Relaxed structures: Cu(111) on CaWO4(001) (scheelite structure)

The metal film is strained to fit the substrate, and the learned potential PET-MAD placed it. DFT then relaxed the substrate's upper half and the film's two nearest planes, with the rest of the film rigid.

The substrate's slab alone (12 Ca, 48 O and 12 W atoms), relaxed in r2SCAN+rVV10:
72
Lattice="5.2165 5.2165 0 -5.2165 10.4331 0 0 0 29.7576" pbc="T T F"
O 1.153 4.341 5.501
O -1.148 6.101 5.5
O 4.069 6.101 5.5
O -4.063 9.557 5.501
O 1.153 9.557 5.501
O -1.148 11.318 5.5
W 0.002 0.004 6.503
Ca 2.61 2.612 6.505
W 0.002 5.221 6.503
Ca -2.606 7.829 6.505
Ca 2.61 7.829 6.505
W 0.002 10.437 6.503
O 0.915 1.295 7.402
O -0.913 3.931 7.402
O 0.915 6.512 7.402
O -0.913 9.147 7.402
O 0.915 11.728 7.402
O -0.913 14.364 7.402
O 1.745 3.975 8.285
O -1.743 6.466 8.287
O 3.473 6.466 8.287
O -3.472 9.191 8.285
O 1.745 9.191 8.285
O -1.743 11.683 8.287
Ca 0.001 2.611 9.237
W -2.607 5.219 9.245
W 2.61 5.219 9.245
Ca 0.001 7.827 9.237
W -2.607 10.436 9.245
Ca 0.001 13.044 9.237
O -1.349 4.403 10.221
O 3.867 4.403 10.221
O 1.349 6.03 10.221
O -1.349 9.62 10.221
O -3.867 11.247 10.221
O 1.349 11.247 10.221
O 1.375 3.428 11.101
O -1.374 7.005 11.102
O 3.843 7.005 11.102
O -3.841 8.645 11.101
O 1.375 8.645 11.101
O -1.374 12.222 11.102
Ca 0.001 0.001 12.074
W 2.609 2.609 12.097
Ca 0.001 5.217 12.074
W -2.607 7.825 12.097
W 2.609 7.825 12.097
Ca 0.001 10.434 12.074
O -1.725 3.858 13.04
O 3.492 3.858 13.04
O 1.727 6.576 13.041
O -1.725 9.075 13.04
O -3.49 11.793 13.041
O 1.727 11.793 13.041
O 0.93 3.892 13.908
O -0.927 6.543 13.908
O 4.29 6.543 13.908
O -4.287 9.108 13.908
O 0.93 9.108 13.908
O -0.927 11.759 13.908
W 0.003 2.608 14.806
Ca -2.606 5.217 14.813
Ca 2.61 5.217 14.813
W 0.003 7.825 14.806
Ca -2.606 10.433 14.813
W 0.003 13.041 14.806
O 1.143 1.72 15.811
O -1.137 3.496 15.812
O 1.143 6.937 15.811
O -1.137 8.713 15.812
O 1.143 12.154 15.811
O -1.137 13.929 15.812

The strained film alone (60 Cu atoms), relaxed in r2SCAN+rVV10:
60
Lattice="5.2165 5.2165 0 -5.2165 10.4331 0 0 0 29.7576" pbc="T T F"
Cu -0.809 1.884 18.022
Cu 0.93 3.623 18.022
Cu -1.504 4.319 18.022
Cu 2.669 5.362 18.022
Cu 0.235 6.058 18.022
Cu -2.2 6.753 18.022
Cu 1.973 7.797 18.022
Cu -0.461 8.492 18.022
Cu -2.895 9.188 18.022
Cu 1.278 10.231 18.022
Cu -1.156 10.926 18.022
Cu -3.591 11.622 18.022
Cu 0.582 12.665 18.022
Cu -1.852 13.361 18.022
Cu -0.113 15.1 18.022
Cu 0.205 0.871 20.066
Cu 1.944 2.61 20.066
Cu -0.491 3.305 20.066
Cu 3.683 4.349 20.066
Cu 1.248 5.044 20.066
Cu -1.186 5.74 20.066
Cu 2.987 6.783 20.066
Cu 0.553 7.478 20.066
Cu -1.882 8.174 20.066
Cu -4.316 8.87 20.066
Cu 2.291 9.217 20.066
Cu -0.143 9.913 20.066
Cu -2.577 10.608 20.066
Cu 1.596 11.652 20.066
Cu -0.838 12.347 20.066
Cu 0.524 2.289 22.123
Cu 2.263 4.028 22.123
Cu -0.171 4.723 22.123
Cu -2.606 5.419 22.123
Cu 4.002 5.767 22.123
Cu 1.568 6.462 22.123
Cu -0.867 7.158 22.123
Cu -3.301 7.853 22.123
Cu 3.307 8.201 22.123
Cu 0.872 8.897 22.123
Cu -1.562 9.592 22.123
Cu -3.997 10.288 22.123
Cu 0.177 11.331 22.123
Cu -2.258 12.026 22.123
Cu -0.519 13.765 22.123
Cu -0.867 1.941 24.179
Cu 0.872 3.68 24.179
Cu -1.562 4.376 24.179
Cu 2.611 5.419 24.179
Cu 0.177 6.114 24.179
Cu -2.258 6.81 24.179
Cu 1.915 7.853 24.179
Cu -0.519 8.549 24.179
Cu -2.953 9.244 24.179
Cu 1.22 10.288 24.179
Cu -1.214 10.983 24.179
Cu -3.649 11.679 24.179
Cu 0.524 12.722 24.179
Cu -1.91 13.418 24.179
Cu -0.171 15.156 24.179
